Relaxed structures: Fm-3m GeTe(111) on P-3m1 CaZn2P2(0001)

2 cells of GeTe(111) on 2 of CaZn2P2(0001), with [10-1] along [11-20]; the film is strained by −4.8% and −4.8% in the plane and +4.5% along its normal. The learned potential PET-MAD placed the film on the substrate, for up to three pairs of terminations. DFT then relaxed up to 6 Å on each side of the interface, with the rest of the substrate held and the rest of the film rigid, and the same atoms of each slab alone.

The strained slab of Fm-3m GeTe(111) alone (14 Ge and 14 Te atoms), relaxed in r2SCAN+rVV10:
28
Lattice="4.0037 0 0 0 6.9347 0 0 0 38.4" pbc="T T F"
Ge 3.986 3.566 6.995
Te 3.986 1.202 8.4
Te 1.984 4.839 8.354
Ge 1.984 2.38 9.964
Ge 3.986 5.89 10.484
Te 1.984 0.185 11.979
Te 3.986 3.572 12.086
Ge 3.985 1.267 13.82
Ge 1.984 4.734 13.82
Te 1.984 2.423 15.613
Te 3.985 5.89 15.613
Ge 1.984 0.111 17.406
Ge 3.985 3.578 17.406
Te 3.985 1.267 19.199
Te 1.984 4.734 19.199
Ge 1.984 2.423 20.992
Ge 3.985 5.89 20.992
Te 1.984 0.111 22.786
Te 3.985 3.578 22.786
Ge 3.985 1.267 24.579
Ge 1.984 4.734 24.579
Te 3.988 5.868 26.322
Te 1.984 2.385 26.447
Ge 3.986 3.639 27.963
Ge 1.984 0.123 28.447
Te 3.988 1.256 30.02
Te 1.986 4.644 30.123
Ge 3.987 5.895 31.525
